Relaxed surfaces of NbGaGe (Fdd2)

Miller indices refer to the conventional cell with roughly a = 8.9 Å, b = 5.0 Å, c = 8.7 Å. A slab's termination, or an adsorbate's site, needn't be the most stable one. Unless it was free, the lattice is the bulk crystal's, which may come from another functional.

A (110) slab with CO added as an adsorbate (CGa8Ge8Nb8O), relaxed in RPBE with the first 12 atoms held:
26
Lattice="5.1953 0 0 0 8.7289 0 0 0 21.4985" pbc="T T F"
Ga 2.114 6.115 6.049
Ga 0.052 8.108 6.028
Ge 2.579 2.749 6.162
Ge 4.761 4.818 6.186
Nb 2.661 0.076 6.333
Nb 0.013 2.132 6.322
Nb 1.357 4.371 8.231
Nb 3.904 6.539 8.192
Ge 1.29 7.315 8.367
Ge 4.059 0.705 8.474
Ga 1.461 1.452 8.497
Ga 3.928 3.567 8.458
Ga 5.184 5.82 10.512
Ga 2.692 7.923 10.53
Ge 0.146 2.913 10.578
Ge 2.579 5.059 10.558
Nb 0.082 0.011 10.732
Nb 2.725 2.15 10.801
Ge 4.139 7.206 12.716
Ge 1.842 0.449 12.812
Nb 3.9 4.472 12.789
Nb 1.465 6.449 12.802
Ga 1.339 3.585 12.941
Ga 4.454 1.735 12.952
C 2.778 5.249 14.315
O 2.025 5.964 14.979

A (110) slab with CO added as an adsorbate (CGa8Ge8Nb8O), relaxed in RPBE with the first 12 atoms held:
26
Lattice="5.1953 0 0 0 8.7289 0 0 0 21.4985" pbc="T T F"
Ga 2.114 6.115 6.049
Ga 0.052 8.108 6.028
Ge 2.579 2.749 6.162
Ge 4.761 4.818 6.186
Nb 2.661 0.076 6.333
Nb 0.013 2.132 6.322
Nb 1.357 4.371 8.231
Nb 3.904 6.539 8.192
Ge 1.29 7.315 8.367
Ge 4.059 0.705 8.474
Ga 1.461 1.452 8.497
Ga 3.928 3.567 8.458
Ge 2.573 5.082 10.544
Ga 5.175 5.827 10.488
Ga 2.682 7.953 10.523
Ge 0.131 2.946 10.62
Nb 2.712 2.175 10.806
Nb 0.071 8.72 10.772
Nb 1.373 6.529 12.675
Ge 1.846 0.481 12.816
Nb 3.977 4.458 12.762
Ge 3.997 7.143 12.751
Ga 4.487 1.75 12.934
Ga 1.388 3.753 12.952
C 3.647 4.333 14.864
O 3.471 4.272 16.013
